Relaxed structures from a DFT study of SiMe2Cl2 adsorbed on Si(100)-(2×1), with one OH and one H on each dimer, and every OH on the same side of the row

They can include metastable forms and reference structures, such as a clean host or a free molecule. Learned potentials proposed many of the starting structures, and made any amorphous part.

A slab (C2Cl2H30O4Si57), relaxed in r2SCAN+rVV10 with the first 32 atoms held:
95
Lattice="10.8715 0 0 0 10.8715 0 0 0 32" pbc="T T F"
H 0.806 0.806 5.006
H 6.239 0.804 5
H 1.912 1.912 5.006
H 7.35 1.914 5
H 3.524 3.524 5.006
H 8.957 3.522 5
H 4.63 4.63 5.006
H 10.068 4.632 5
H 0.804 6.239 5
H 6.242 6.242 5.006
H 7.348 7.348 5.006
H 1.914 7.35 5
H 3.522 8.957 5
H 8.959 8.959 5.006
H 4.632 10.068 5
H 10.066 10.066 5.006
Si 0 0 5.928
Si 5.436 0 5.928
Si 2.718 2.718 5.928
Si 8.154 2.718 5.928
Si 0 5.436 5.928
Si 5.436 5.436 5.928
Si 2.718 8.154 5.928
Si 8.154 8.154 5.928
Si 4.077 1.359 7.287
Si 9.513 1.359 7.287
Si 1.359 4.077 7.287
Si 6.795 4.077 7.287
Si 4.077 6.795 7.287
Si 9.513 6.795 7.287
Si 1.359 9.513 7.287
Si 6.795 9.513 7.287
Si 8.13 0.021 8.644
Si 5.449 2.691 8.643
Si 10.851 2.743 8.646
Si 8.187 5.417 8.641
Si 2.693 5.456 8.644
Si 0.017 8.124 8.643
Si 5.415 8.179 8.643
Si 2.742 10.861 8.645
Si 1.369 1.376 9.933
Si 4.061 4.063 9.925
Si 6.81 6.803 9.914
Si 9.503 9.501 9.918
Si 6.788 1.356 10.077
Si 9.522 4.085 10.084
Si 1.35 6.784 10.081
Si 4.082 9.524 10.075
Si 5.474 5.4 11.194
Si 0.026 10.841 11.208
Si 2.703 2.737 11.296
Si 8.149 8.156 11.268
Si 2.718 8.153 11.446
Si 5.437 0.003 11.493
Si 8.156 2.717 11.457
Si 0.009 5.426 11.511
Si 9.588 1.261 12.646
Si 4.166 6.699 12.615
Si 4.011 1.434 12.748
Si 6.733 4.133 12.724
Si 9.446 6.864 12.744
Si 1.301 9.567 12.719
Si 1.413 4.015 12.836
Si 6.855 9.448 12.772
Si 2.219 0.486 13.94
Si 7.643 5.935 13.938
Si 5.896 7.609 13.911
Si 10.373 8.665 13.941
Si 8.674 10.393 13.946
Si 0.453 2.14 13.953
Si 4.94 3.229 13.956
Si 3.272 4.985 13.951
H 2.565 0.11 15.345
H 7.978 5.573 15.349
H 10.752 8.315 15.344
H 5.324 2.874 15.355
O 5.221 7.868 15.425
O 8.263 0.018 15.476
O 10.657 2.304 15.471
O 2.989 5.632 15.462
H 3.572 6.382 15.651
H 8.833 0.714 15.827
H 0.609 5.685 16.026
H 5.739 8.376 16.057
H 0.425 2.465 16.183
H 10.184 4.621 16.614
C 0.043 5.376 16.906
H 10.375 6.242 17.298
Cl 2.165 3.03 17.479
H 3.153 6.181 18.022
Si 1.191 4.733 18.198
C 2.476 5.897 18.827
H 2.002 6.796 19.227
H 3.055 5.431 19.625
Cl 0.06 4.089 19.799

A slab (C2Cl2H30O4Si57), relaxed in r2SCAN+rVV10 with the first 32 atoms held:
95
Lattice="10.8715 0 0 0 10.8715 0 0 0 32" pbc="T T F"
H 0.806 0.806 5.006
H 6.239 0.804 5
H 1.912 1.912 5.006
H 7.35 1.914 5
H 3.524 3.524 5.006
H 8.957 3.522 5
H 4.63 4.63 5.006
H 10.068 4.632 5
H 0.804 6.239 5
H 6.242 6.242 5.006
H 7.348 7.348 5.006
H 1.914 7.35 5
H 3.522 8.957 5
H 8.959 8.959 5.006
H 4.632 10.068 5
H 10.066 10.066 5.006
Si 0 0 5.928
Si 5.436 0 5.928
Si 2.718 2.718 5.928
Si 8.154 2.718 5.928
Si 0 5.436 5.928
Si 5.436 5.436 5.928
Si 2.718 8.154 5.928
Si 8.154 8.154 5.928
Si 4.077 1.359 7.287
Si 9.513 1.359 7.287
Si 1.359 4.077 7.287
Si 6.795 4.077 7.287
Si 4.077 6.795 7.287
Si 9.513 6.795 7.287
Si 1.359 9.513 7.287
Si 6.795 9.513 7.287
Si 8.133 0.025 8.643
Si 5.46 2.708 8.645
Si 10.847 2.739 8.643
Si 8.167 5.409 8.643
Si 2.698 5.46 8.646
Si 0.033 8.135 8.641
Si 5.412 8.174 8.644
Si 2.735 10.841 8.642
Si 1.35 1.347 9.917
Si 4.087 4.093 9.933
Si 6.779 6.781 9.926
Si 9.528 9.521 9.913
Si 6.8 1.37 10.076
Si 9.506 4.074 10.077
Si 1.369 6.802 10.085
Si 4.068 9.502 10.081
Si 2.743 2.687 11.208
Si 8.194 8.119 11.195
Si 10.867 0.003 11.267
Si 5.421 5.454 11.296
Si 5.437 0 11.447
Si 8.155 2.721 11.494
Si 0.002 5.435 11.457
Si 2.728 8.144 11.511
Si 1.435 3.979 12.646
Si 6.885 9.418 12.617
Si 4.018 1.413 12.719
Si 6.729 4.152 12.749
Si 9.452 6.853 12.725
Si 1.291 9.583 12.741
Si 9.573 1.295 12.772
Si 4.132 6.732 12.836
Si 2.219 0.511 13.941
Si 0.521 2.24 13.946
Si 4.936 3.204 13.94
Si 10.363 8.654 13.939
Si 8.615 10.328 13.914
Si 3.17 4.859 13.954
Si 7.659 5.948 13.957
Si 5.989 7.702 13.95
H 2.595 0.158 15.344
H 5.281 2.826 15.345
H 10.703 8.294 15.35
H 8.045 5.596 15.356
O 7.943 10.592 15.428
O 0.112 2.738 15.476
O 2.504 5.026 15.474
O 5.704 8.347 15.463
H 6.284 9.1 15.652
H 0.685 3.432 15.826
H 8.461 0.232 16.056
H 3.15 5.169 16.183
H 3.381 8.401 16.17
H 2.1 7.329 16.778
C 2.86 8.057 17.065
Cl 4.97 5.657 17.409
H 2.358 8.91 17.529
H 6.033 8.772 18.027
Si 4.067 7.339 18.259
C 5.409 8.452 18.86
H 4.979 9.332 19.343
H 6.035 7.933 19.587
Cl 3.021 6.643 19.895

A slab (C2Cl2H30O4Si57), relaxed in r2SCAN+rVV10 with the first 32 atoms held:
95
Lattice="10.8715 0 0 0 10.8715 0 0 0 32" pbc="T T F"
H 0.806 0.806 5.006
H 6.239 0.804 5
H 1.912 1.912 5.006
H 7.35 1.914 5
H 3.524 3.524 5.006
H 8.957 3.522 5
H 4.63 4.63 5.006
H 10.068 4.632 5
H 0.804 6.239 5
H 6.242 6.242 5.006
H 7.348 7.348 5.006
H 1.914 7.35 5
H 3.522 8.957 5
H 8.959 8.959 5.006
H 4.632 10.068 5
H 10.066 10.066 5.006
Si 0 0 5.928
Si 5.436 0 5.928
Si 2.718 2.718 5.928
Si 8.154 2.718 5.928
Si 0 5.436 5.928
Si 5.436 5.436 5.928
Si 2.718 8.154 5.928
Si 8.154 8.154 5.928
Si 4.077 1.359 7.287
Si 9.513 1.359 7.287
Si 1.359 4.077 7.287
Si 6.795 4.077 7.287
Si 4.077 6.795 7.287
Si 9.513 6.795 7.287
Si 1.359 9.513 7.287
Si 6.795 9.513 7.287
Si 8.133 0.023 8.644
Si 5.458 2.697 8.643
Si 10.849 2.74 8.644
Si 8.175 5.414 8.643
Si 2.695 5.459 8.644
Si 0.022 8.133 8.644
Si 5.412 8.177 8.644
Si 2.739 10.85 8.644
Si 1.356 1.356 9.924
Si 4.076 4.077 9.92
Si 6.79 6.793 9.921
Si 9.514 9.513 9.924
Si 6.797 1.362 10.078
Si 9.513 4.078 10.079
Si 1.36 6.797 10.08
Si 4.075 9.512 10.08
Si 2.728 2.706 11.237
Si 5.442 5.424 11.244
Si 8.163 8.14 11.236
Si 0.01 10.86 11.25
Si 8.16 2.716 11.479
Si 0.004 5.435 11.475
Si 2.721 8.15 11.482
Si 5.439 10.87 11.471
Si 9.584 1.282 12.727
Si 4.015 1.423 12.726
Si 1.43 3.997 12.714
Si 6.734 4.143 12.731
Si 4.146 6.713 12.727
Si 9.448 6.86 12.728
Si 6.868 9.437 12.707
Si 1.298 9.576 12.743
Si 2.223 0.507 13.943
Si 0.5 2.211 13.947
Si 4.942 3.214 13.939
Si 3.215 4.911 13.944
Si 7.654 5.941 13.941
Si 5.937 7.651 13.934
Si 10.362 8.658 13.941
Si 8.642 10.363 13.944
H 2.602 0.161 15.346
H 5.3 2.851 15.345
H 8.014 5.581 15.347
H 10.703 8.285 15.346
O 10.854 2.603 15.48
O 2.671 5.258 15.483
O 5.404 8.039 15.46
O 8.089 10.732 15.47
H 5.863 8.735 15.945
H 8.632 0.459 15.991
H 0.539 3.221 15.965
H 3.277 5.756 16.041
H 2.827 8.318 16.037
C 2.345 8.315 17.018
H 1.629 7.491 17.059
H 1.794 9.25 17.133
H 5.113 6.448 17.411
Cl 4.957 9.708 18.217
C 4.542 6.544 18.338
H 3.855 5.699 18.436
Si 3.609 8.141 18.353
H 5.24 6.499 19.174
Cl 2.664 8.321 20.173

A slab (C2Cl2H30O4Si57), relaxed in r2SCAN+rVV10 with the first 32 atoms held:
95
Lattice="10.8715 0 0 0 10.8715 0 0 0 32" pbc="T T F"
H 0.806 0.806 5.006
H 6.239 0.804 5
H 1.912 1.912 5.006
H 7.35 1.914 5
H 3.524 3.524 5.006
H 8.957 3.522 5
H 4.63 4.63 5.006
H 10.068 4.632 5
H 0.804 6.239 5
H 6.242 6.242 5.006
H 7.348 7.348 5.006
H 1.914 7.35 5
H 3.522 8.957 5
H 8.959 8.959 5.006
H 4.632 10.068 5
H 10.066 10.066 5.006
Si 0 0 5.928
Si 5.436 0 5.928
Si 2.718 2.718 5.928
Si 8.154 2.718 5.928
Si 0 5.436 5.928
Si 5.436 5.436 5.928
Si 2.718 8.154 5.928
Si 8.154 8.154 5.928
Si 4.077 1.359 7.287
Si 9.513 1.359 7.287
Si 1.359 4.077 7.287
Si 6.795 4.077 7.287
Si 4.077 6.795 7.287
Si 9.513 6.795 7.287
Si 1.359 9.513 7.287
Si 6.795 9.513 7.287
Si 8.132 0.025 8.644
Si 5.461 2.7 8.643
Si 10.847 2.74 8.644
Si 8.174 5.409 8.642
Si 2.696 5.46 8.644
Si 0.024 8.137 8.643
Si 5.412 8.176 8.643
Si 2.734 10.849 8.644
Si 1.348 1.354 9.926
Si 4.082 4.082 9.922
Si 6.789 6.787 9.918
Si 9.517 9.52 9.923
Si 6.799 1.366 10.08
Si 9.508 4.072 10.081
Si 1.362 6.801 10.078
Si 4.073 9.513 10.077
Si 2.736 2.7 11.223
Si 8.172 8.132 11.219
Si 10.864 0.001 11.267
Si 5.439 5.433 11.258
Si 5.437 0.002 11.464
Si 8.159 2.711 11.495
Si 0.003 5.434 11.462
Si 2.721 8.156 11.485
Si 4.012 1.422 12.727
Si 1.436 3.995 12.679
Si 6.732 4.144 12.741
Si 4.144 6.727 12.747
Si 9.453 6.857 12.72
Si 6.869 9.426 12.673
Si 1.294 9.584 12.739
Si 9.57 1.282 12.777
Si 2.217 0.511 13.949
Si 0.514 2.237 13.945
Si 4.924 3.224 13.935
Si 3.195 4.918 13.935
Si 7.657 5.948 13.938
Si 5.949 7.665 13.941
Si 10.374 8.647 13.939
Si 8.625 10.318 13.951
H 5.261 2.86 15.345
H 8.034 5.602 15.342
H 10.726 8.278 15.345
H 2.591 0.15 15.35
O 0.045 2.723 15.463
O 2.615 5.25 15.462
O 5.502 8.121 15.477
O 8.006 10.559 15.48
H 0.607 3.368 15.907
H 6.061 8.805 15.865
H 8.511 2.899 15.99
H 3.14 5.846 16.004
H 8.64 10.812 16.167
H 7.19 1.965 16.72
C 7.916 2.763 16.893
H 7.372 3.688 17.095
Cl 9.976 0.547 17.945
Si 9.002 2.348 18.32
Cl 10.452 3.795 18.559
H 7.345 1.383 19.844
C 8.11 2.158 19.927
H 7.624 3.097 20.2
H 8.797 1.882 20.727
